Relaxed structures from a DFT study of O on Si's site in Si (Fd-3m)

They can include metastable forms, forms that only their symmetry keeps from distorting, and reference structures, such as a clean host or a free molecule. Many lattices were held, and may come from another functional. Learned potentials proposed many of the starting structures, and made any amorphous part.

A supercell with the defect (1 O and 215 Si atoms, charge +1, net moment 1 μB), relaxed in r2SCAN:
216
Lattice="16.3327 0 0 0 0 16.3327 0 -16.3327 0" pbc="T T T"
Si 0.68 -15.653 0.685
Si 6.121 -15.652 0.673
Si 11.553 -15.647 0.693
Si 3.402 -12.931 0.677
Si 8.837 -12.926 0.674
Si 14.285 -12.916 0.692
Si 0.681 -10.211 0.673
Si 6.123 -10.21 0.68
Si 11.566 -10.197 0.673
Si 3.407 -7.496 0.674
Si 8.849 -7.484 0.677
Si 14.293 -7.481 0.671
Si 0.685 -4.78 0.693
Si 6.136 -4.767 0.673
Si 11.57 -4.763 0.677
Si 3.417 -2.048 0.692
Si 8.852 -2.04 0.671
Si 14.289 -2.044 0.686
Si 4.766 -14.289 2.036
Si 10.191 -14.285 2.046
Si 15.652 -14.285 2.038
Si 2.043 -11.566 2.036
Si 7.483 -11.568 2.043
Si 12.925 -11.552 2.043
Si 4.764 -8.85 2.043
Si 10.207 -8.843 2.041
Si 15.653 -8.845 2.031
Si 2.048 -6.142 2.046
Si 7.49 -6.125 2.041
Si 12.931 -6.125 2.035
Si 4.781 -3.408 2.043
Si 10.208 -3.401 2.035
Si 15.654 -3.408 2.039
Si 2.049 -0.681 2.038
Si 7.488 -0.68 2.031
Si 12.925 -0.679 2.04
Si 3.408 -15.652 3.396
Si 8.831 -15.646 3.405
Si 14.288 -15.648 3.391
Si 0.681 -12.925 3.396
Si 6.121 -12.93 3.404
Si 11.557 -12.918 3.394
Si 3.403 -10.212 3.404
Si 8.845 -10.206 3.401
Si 14.286 -10.193 3.401
Si 0.686 -7.501 3.405
Si 6.127 -7.488 3.401
Si 11.57 -7.483 3.401
Si 3.415 -4.776 3.394
Si 8.85 -4.763 3.401
Si 14.292 -4.769 3.397
Si 0.686 -2.045 3.39
Si 6.14 -2.047 3.401
Si 11.564 -2.041 3.397
Si 2.05 -14.283 4.75
Si 12.924 -14.284 4.745
Si 2.049 -3.408 4.745
Si 15.654 -0.679 4.74
Si 7.474 -14.291 4.773
Si 4.762 -11.571 4.767
Si 10.203 -11.565 4.769
Si 15.656 -11.557 4.751
Si 2.042 -8.859 4.773
Si 7.485 -8.847 4.766
Si 12.93 -8.836 4.769
Si 4.768 -6.13 4.769
Si 10.211 -6.122 4.763
Si 15.649 -6.135 4.754
Si 7.497 -3.403 4.769
Si 12.925 -3.408 4.751
Si 4.776 -0.676 4.751
Si 10.197 -0.683 4.754
Si 0.682 -15.651 6.091
Si 6.115 -15.654 6.137
Si 11.552 -15.632 6.099
Si 3.4 -12.933 6.13
Si 8.838 -12.927 6.128
Si 14.272 -12.912 6.097
Si 0.678 -10.218 6.137
Si 6.123 -10.209 6.126
Si 11.565 -10.201 6.126
Si 3.406 -7.495 6.128
Si 8.848 -7.484 6.122
Si 14.292 -7.479 6.135
Si 0.701 -4.78 6.099
Si 6.132 -4.767 6.126
Si 11.571 -4.761 6.126
Si 3.421 -2.06 6.096
Si 8.854 -2.04 6.135
Si 14.292 -2.04 6.091
Si 15.672 -14.269 7.445
Si 15.63 -3.425 7.446
Si 2.064 -0.661 7.445
Si 12.907 -0.702 7.446
Si 4.746 -14.297 7.5
Si 10.202 -14.292 7.487
Si 2.036 -11.587 7.5
Si 7.476 -11.57 7.494
Si 12.931 -11.563 7.486
Si 4.762 -8.856 7.494
Si 10.208 -8.838 7.491
Si 15.652 -8.848 7.489
Si 2.041 -6.131 7.487
Si 7.495 -6.125 7.491
Si 12.934 -6.109 7.495
Si 4.77 -3.402 7.486
Si 10.224 -3.399 7.495
Si 7.485 -0.681 7.489
Si 14.141 -15.504 8.668
Si 0.829 -2.192 8.667
Si 11.562 -12.923 8.835
Si 8.843 -10.205 8.844
Si 6.128 -7.489 8.844
Si 3.41 -4.771 8.835
Si 3.381 -15.665 8.863
Si 8.843 -15.652 8.85
Si 0.668 -12.952 8.863
Si 6.111 -12.936 8.854
Si 3.397 -10.222 8.854
Si 14.29 -10.207 8.852
Si 0.681 -7.49 8.851
Si 11.574 -7.475 8.85
Si 8.858 -4.759 8.85
Si 14.3 -4.745 8.86
Si 6.126 -2.043 8.852
Si 11.588 -2.033 8.86
Si 1.876 -14.457 10.226
Si 7.48 -14.291 10.21
Si 12.921 -14.285 10.234
Si 4.712 -11.621 10.22
Si 10.203 -11.564 10.214
Si 15.647 -11.574 10.211
Si 2.041 -8.853 10.21
Si 7.486 -8.847 10.215
Si 12.93 -8.842 10.208
Si 4.768 -6.129 10.214
Si 10.261 -6.072 10.213
Si 15.657 -6.123 10.207
Si 2.048 -3.412 10.234
Si 7.49 -3.403 10.208
Si 13.095 -3.238 10.222
Si 4.759 -0.686 10.211
Si 10.21 -0.676 10.207
O 15.648 -0.681 11.057
Si 0.451 -15.881 11.636
Si 6.118 -15.654 11.57
Si 11.562 -15.656 11.58
Si 3.306 -13.027 11.557
Si 8.841 -12.929 11.57
Si 14.292 -12.928 11.582
Si 0.678 -10.214 11.57
Si 6.101 -10.232 11.565
Si 11.567 -10.203 11.57
Si 3.404 -7.492 11.57
Si 8.871 -7.462 11.56
Si 14.293 -7.482 11.567
Si 0.677 -4.77 11.58
Si 6.129 -4.766 11.57
Si 11.663 -4.67 11.555
Si 3.404 -2.041 11.582
Si 8.85 -2.04 11.567
Si 14.514 -1.818 11.634
Si 4.743 -14.301 12.924
Si 10.204 -14.284 12.932
Si 2.031 -11.59 12.923
Si 7.479 -11.568 12.929
Si 12.923 -11.566 12.933
Si 4.764 -8.854 12.929
Si 10.208 -8.838 12.927
Si 15.653 -8.847 12.926
Si 2.049 -6.129 12.932
Si 7.495 -6.125 12.927
Si 12.942 -6.105 12.92
Si 4.767 -3.41 12.933
Si 10.228 -3.391 12.92
Si 7.486 -0.68 12.926
Si 15.619 -14.31 12.955
Si 15.683 -3.386 12.95
Si 2.022 -0.714 12.955
Si 12.946 -0.649 12.951
Si 3.389 -15.657 14.289
Si 8.844 -15.651 14.288
Si 14.264 -15.63 14.346
Si 0.676 -12.943 14.289
Si 6.111 -12.932 14.281
Si 11.562 -12.925 14.296
Si 3.4 -10.222 14.281
Si 8.842 -10.202 14.286
Si 14.29 -10.206 14.288
Si 0.682 -7.488 14.288
Si 6.131 -7.491 14.286
Si 11.573 -7.472 14.278
Si 3.408 -4.771 14.296
Si 8.861 -4.76 14.278
Si 14.295 -4.752 14.287
Si 0.702 -2.069 14.346
Si 6.126 -2.043 14.288
Si 11.58 -2.038 14.287
Si 7.479 -14.289 15.643
Si 4.763 -11.57 15.65
Si 10.201 -11.561 15.65
Si 15.647 -11.573 15.647
Si 2.043 -8.854 15.643
Si 12.93 -8.838 15.642
Si 4.772 -6.132 15.65
Si 10.211 -6.122 15.647
Si 15.659 -6.119 15.645
Si 7.495 -3.402 15.642
Si 4.759 -0.686 15.647
Si 10.214 -0.674 15.645
Si 2.038 -14.294 15.654
Si 12.907 -14.27 15.686
Si 7.486 -8.847 15.653
Si 2.062 -3.426 15.686
Si 12.933 -3.4 15.651
Si 15.65 -0.682 15.665

A supercell with the defect (1 O and 63 Si atoms, charge +1, net moment 1 μB), relaxed in r2SCAN:
64
Lattice="10.8884 0 0 0 0 10.8885 0 -10.8885 0" pbc="T T T"
O 4.756 -0.68 0.132
Si 5.889 -10.442 0.743
Si 0.666 -10.216 0.697
Si 8.781 -7.552 0.667
Si 3.399 -7.483 0.695
Si 6.117 -4.778 0.696
Si 0.746 -4.699 0.665
Si 8.85 -2.046 0.694
Si 3.625 -1.818 0.733
Si 10.194 -8.841 2.037
Si 2.04 -6.107 2.037
Si 7.492 -6.139 2.037
Si 10.226 -3.405 2.037
Si 4.727 -8.869 2.059
Si 4.796 -3.38 2.054
Si 7.463 -0.717 2.058
Si 2.063 -0.649 2.055
Si 8.828 -10.206 3.382
Si 0.667 -7.471 3.393
Si 6.128 -7.503 3.383
Si 8.862 -4.777 3.393
Si 3.402 -4.748 3.387
Si 0.695 -2.044 3.388
Si 3.371 -10.184 3.454
Si 6.149 -2.073 3.455
Si 4.769 -6.12 4.731
Si 10.212 -0.675 4.73
Si 2.015 -8.815 4.787
Si 7.489 -8.844 4.754
Si 10.209 -6.124 4.773
Si 2.044 -3.401 4.757
Si 7.518 -3.429 4.787
Si 4.766 -0.678 4.762
Si 0.646 -10.188 6.117
Si 6.126 -10.207 6.105
Si 8.842 -7.491 6.125
Si 3.388 -7.446 6.117
Si 0.686 -4.759 6.128
Si 6.145 -4.798 6.118
Si 8.887 -2.056 6.117
Si 3.403 -2.041 6.111
Si 10.182 -8.851 7.506
Si 4.789 -8.813 7.452
Si 7.481 -6.152 7.506
Si 2.045 -6.099 7.507
Si 4.743 -3.432 7.457
Si 10.235 -3.399 7.507
Si 2.011 -0.701 7.457
Si 7.52 -0.655 7.452
Si 3.238 -10.041 8.668
Si 6.293 -2.207 8.667
Si 0.667 -7.475 8.833
Si 8.858 -4.779 8.832
Si 8.824 -10.215 8.876
Si 6.118 -7.509 8.876
Si 3.411 -4.748 8.877
Si 0.697 -2.033 8.877
Si 7.338 -8.995 10.246
Si 2.02 -8.837 10.242
Si 4.762 -6.13 10.218
Si 10.211 -6.122 10.232
Si 7.497 -3.424 10.242
Si 2.197 -3.248 10.226
Si 10.203 -0.682 10.218

A supercell with the defect (1 O and 63 Si atoms, charge +1, net moment 1 μB), relaxed in HSE06:
64
Lattice="10.8884 0 0 0 0 10.8885 0 -10.8885 0" pbc="T T T"
O 4.756 -0.686 0.128
Si 5.884 -10.448 0.743
Si 0.666 -10.215 0.698
Si 8.781 -7.552 0.668
Si 3.4 -7.481 0.698
Si 6.117 -4.778 0.698
Si 0.743 -4.701 0.665
Si 8.852 -2.045 0.698
Si 3.626 -1.817 0.735
Si 10.194 -8.84 2.038
Si 2.039 -6.106 2.038
Si 7.492 -6.138 2.037
Si 10.227 -3.405 2.038
Si 4.726 -8.871 2.059
Si 4.797 -3.378 2.056
Si 7.461 -0.718 2.058
Si 2.065 -0.647 2.056
Si 8.826 -10.206 3.382
Si 0.667 -7.471 3.396
Si 6.127 -7.506 3.382
Si 8.861 -4.777 3.395
Si 3.401 -4.746 3.387
Si 0.697 -2.043 3.387
Si 3.37 -10.182 3.458
Si 6.151 -2.074 3.458
Si 4.768 -6.12 4.727
Si 10.211 -0.676 4.726
Si 2.014 -8.814 4.79
Si 7.49 -8.843 4.754
Si 10.209 -6.123 4.773
Si 2.044 -3.4 4.758
Si 7.519 -3.43 4.79
Si 4.766 -0.678 4.761
Si 0.642 -10.189 6.116
Si 6.125 -10.207 6.104
Si 8.842 -7.49 6.127
Si 3.389 -7.444 6.117
Si 0.685 -4.759 6.129
Si 6.144 -4.801 6.117
Si 8.89 -2.056 6.117
Si 3.404 -2.04 6.111
Si 4.794 -8.806 7.446
Si 7.527 -0.651 7.446
Si 10.181 -8.851 7.506
Si 7.482 -6.152 7.506
Si 2.046 -6.097 7.507
Si 4.739 -3.438 7.452
Si 10.236 -3.399 7.507
Si 2.006 -0.704 7.452
Si 3.223 -10.024 8.652
Si 6.31 -2.223 8.65
Si 0.667 -7.475 8.832
Si 8.858 -4.778 8.832
Si 8.823 -10.214 8.88
Si 6.119 -7.509 8.88
Si 3.41 -4.747 8.88
Si 0.697 -2.034 8.88
Si 7.336 -8.996 10.249
Si 2.017 -8.83 10.246
Si 4.763 -6.129 10.218
Si 10.21 -6.123 10.23
Si 7.502 -3.427 10.246
Si 2.195 -3.249 10.231
Si 10.204 -0.681 10.218

A supercell with the defect (1 O and 63 Si atoms, charge +1, net moment 1 μB), relaxed in PBEsol:
64
Lattice="10.8884 0 0 0 0 10.8885 0 -10.8885 0" pbc="T T T"
O 4.758 -0.681 0.079
Si 5.887 -10.444 0.733
Si 0.664 -10.217 0.699
Si 8.782 -7.552 0.664
Si 3.397 -7.485 0.696
Si 6.117 -4.78 0.699
Si 0.749 -4.696 0.665
Si 8.848 -2.048 0.697
Si 3.627 -1.818 0.717
Si 10.194 -8.838 2.037
Si 2.04 -6.107 2.038
Si 7.495 -6.139 2.037
Si 4.795 -3.375 2.049
Si 10.226 -3.404 2.038
Si 2.069 -0.651 2.049
Si 4.728 -8.871 2.057
Si 7.46 -0.717 2.055
Si 8.827 -10.204 3.38
Si 0.668 -7.47 3.395
Si 6.129 -7.504 3.382
Si 8.862 -4.776 3.395
Si 3.402 -4.746 3.385
Si 0.698 -2.042 3.386
Si 3.371 -10.184 3.455
Si 6.149 -2.073 3.456
Si 4.772 -6.117 4.73
Si 10.214 -0.672 4.73
Si 2.015 -8.815 4.79
Si 7.49 -8.843 4.754
Si 10.209 -6.123 4.775
Si 2.043 -3.401 4.755
Si 7.517 -3.429 4.79
Si 4.766 -0.678 4.761
Si 0.65 -10.188 6.124
Si 6.127 -10.207 6.105
Si 8.843 -7.49 6.126
Si 3.39 -7.446 6.119
Si 0.686 -4.759 6.129
Si 6.145 -4.794 6.125
Si 8.889 -2.055 6.119
Si 3.403 -2.041 6.11
Si 10.181 -8.852 7.509
Si 4.791 -8.814 7.454
Si 7.481 -6.152 7.509
Si 2.045 -6.1 7.507
Si 4.736 -3.432 7.461
Si 10.234 -3.399 7.508
Si 2.011 -0.709 7.46
Si 7.52 -0.654 7.453
Si 3.243 -10.05 8.675
Si 6.285 -2.202 8.675
Si 0.668 -7.476 8.833
Si 8.857 -4.777 8.832
Si 8.822 -10.211 8.88
Si 6.121 -7.51 8.88
Si 3.407 -4.75 8.881
Si 0.693 -2.036 8.882
Si 2.018 -8.84 10.242
Si 4.762 -6.132 10.219
Si 10.214 -6.118 10.234
Si 7.493 -3.426 10.242
Si 2.198 -3.245 10.228
Si 10.2 -0.682 10.219
Si 7.336 -8.995 10.254

A supercell with the defect (1 O and 63 Si atoms, charge +1, net moment 1 μB), relaxed in RPBE:
64
Lattice="10.8884 0 0 0 0 10.8885 0 -10.8885 0" pbc="T T T"
O 4.758 -0.682 0.052
Si 5.892 -10.44 0.728
Si 0.666 -10.216 0.698
Si 8.782 -7.551 0.666
Si 3.399 -7.483 0.697
Si 6.117 -4.778 0.698
Si 0.744 -4.7 0.665
Si 8.85 -2.046 0.698
Si 3.622 -1.822 0.717
Si 10.194 -8.839 2.038
Si 2.039 -6.107 2.039
Si 7.493 -6.138 2.038
Si 10.226 -3.405 2.039
Si 4.729 -8.873 2.056
Si 4.796 -3.375 2.05
Si 7.459 -0.716 2.055
Si 2.068 -0.649 2.05
Si 8.827 -10.205 3.381
Si 0.668 -7.471 3.395
Si 6.128 -7.505 3.382
Si 8.861 -4.776 3.395
Si 3.401 -4.745 3.386
Si 0.698 -2.043 3.387
Si 3.372 -10.184 3.455
Si 6.149 -2.072 3.456
Si 4.77 -6.119 4.731
Si 10.213 -0.674 4.731
Si 2.015 -8.816 4.79
Si 7.489 -8.843 4.755
Si 10.209 -6.123 4.774
Si 2.044 -3.401 4.759
Si 7.517 -3.429 4.79
Si 4.765 -0.678 4.762
Si 0.649 -10.189 6.123
Si 6.126 -10.207 6.106
Si 8.843 -7.49 6.126
Si 3.39 -7.447 6.12
Si 0.685 -4.759 6.129
Si 6.144 -4.795 6.123
Si 8.887 -2.055 6.12
Si 3.404 -2.04 6.113
Si 10.182 -8.851 7.508
Si 4.791 -8.814 7.455
Si 7.481 -6.151 7.508
Si 2.045 -6.099 7.508
Si 4.74 -3.431 7.463
Si 10.233 -3.4 7.509
Si 2.012 -0.705 7.462
Si 7.519 -0.653 7.454
Si 3.244 -10.047 8.677
Si 6.288 -2.201 8.677
Si 0.668 -7.476 8.834
Si 8.857 -4.777 8.834
Si 8.824 -10.212 8.879
Si 6.12 -7.508 8.88
Si 3.408 -4.749 8.88
Si 0.694 -2.036 8.881
Si 2.019 -8.836 10.244
Si 4.762 -6.13 10.219
Si 10.211 -6.122 10.233
Si 7.497 -3.425 10.244
Si 2.192 -3.252 10.23
Si 10.201 -0.682 10.219
Si 7.339 -8.993 10.251
